Relaxed point defects in Ca3LaH9 (Cm)

Each is one defect in a periodic cell, named by the atoms that it adds and removes. Nearby atoms may have rearranged, and its site needn't be the most stable one. Unless it was free, the lattice is the bulk crystal's, which may come from another functional.

One La vacancy (Ca18H54La5), relaxed in r2SCAN:
77
Lattice="5.239 5.8248 6.6213 -5.239 5.8248 -6.6213 -7.65 -17.4743 6.6479" pbc="T T T"
H -6.339 2.088 -4.488
La -5.944 -0.023 -3.258
H -3.595 3.892 -2.937
H -7.724 -1.499 -2.835
H -5.207 1.856 -2.036
Ca -2.962 2.042 -1.565
Ca -3.094 5.771 -1.5
H -7.058 -3.883 -1.085
H -2.381 -0.045 -0.464
H -8.818 -5.762 -0.39
H -2.247 3.905 -0.398
Ca -6.465 -5.896 0.066
Ca -0.056 7.782 0.061
Ca -6.48 -1.876 0.156
H -4.054 -1.949 0.382
H -3.985 1.85 0.51
H -5.743 0.13 1.208
H -5.931 -3.926 1.274
H 0.604 5.901 1.287
H 0.479 9.75 1.3
H -10.904 -11.024 1.479
H -2.149 5.841 1.502
Ca -3.531 -0.057 1.702
La -3.577 3.947 1.654
La -3.597 -3.837 1.863
H -1.091 0.235 1.994
H -0.894 3.639 2.001
H -7.242 -9.614 2.112
H -7.68 -5.79 2.074
H -11.033 -10.867 2.219
H -5.303 -1.82 2.604
H -4.525 -5.806 2.683
H -2.999 1.908 2.939
H -2.809 -1.785 3
H -9.352 -7.545 3.091
Ca -7.098 -7.727 3.342
Ca -6.98 -3.885 3.381
H -9.276 -12.245 3.488
Ca -0.622 -1.968 3.593
Ca -0.74 1.971 3.566
H 1.698 5.829 3.737
H -4.837 -7.906 3.759
H -4.709 0.168 3.805
H -2.511 -4.468 3.865
H 1.521 1.86 3.992
H -4.789 -3.866 4.153
H -6.679 -5.83 4.532
H -6.518 -9.71 4.645
H -0.231 0.019 4.594
H -0.027 3.908 4.679
Ca -4.064 -5.985 4.907
Ca -4.271 -1.779 4.896
Ca 2.296 3.817 4.941
Ca -4.103 -9.654 5.022
H -8.192 -11.509 5.425
H -8.272 -7.845 5.44
H -1.637 -5.786 5.534
H -8.154 -15.506 5.648
H -2.07 -2.053 5.573
H 0.558 -1.968 5.96
H -3.548 -7.879 6.279
H 2.864 1.993 6.33
Ca 5.135 5.71 6.533
Ca -7.662 -13.399 6.592
H -5.532 -6.337 6.564
Ca -1.035 -3.803 6.66
H -5.391 -13.443 6.917
H 1.024 0.206 7.044
H -5.336 -9.689 7.114
H -3.109 -5.984 7.755
H -0.679 -1.883 8
Ca -4.72 -11.696 8.311
La -4.751 -7.603 8.303
H -2.47 -7.942 8.756
H -4.188 -9.691 9.626
La -1.805 -5.852 9.808
H -1.387 -7.713 11.243
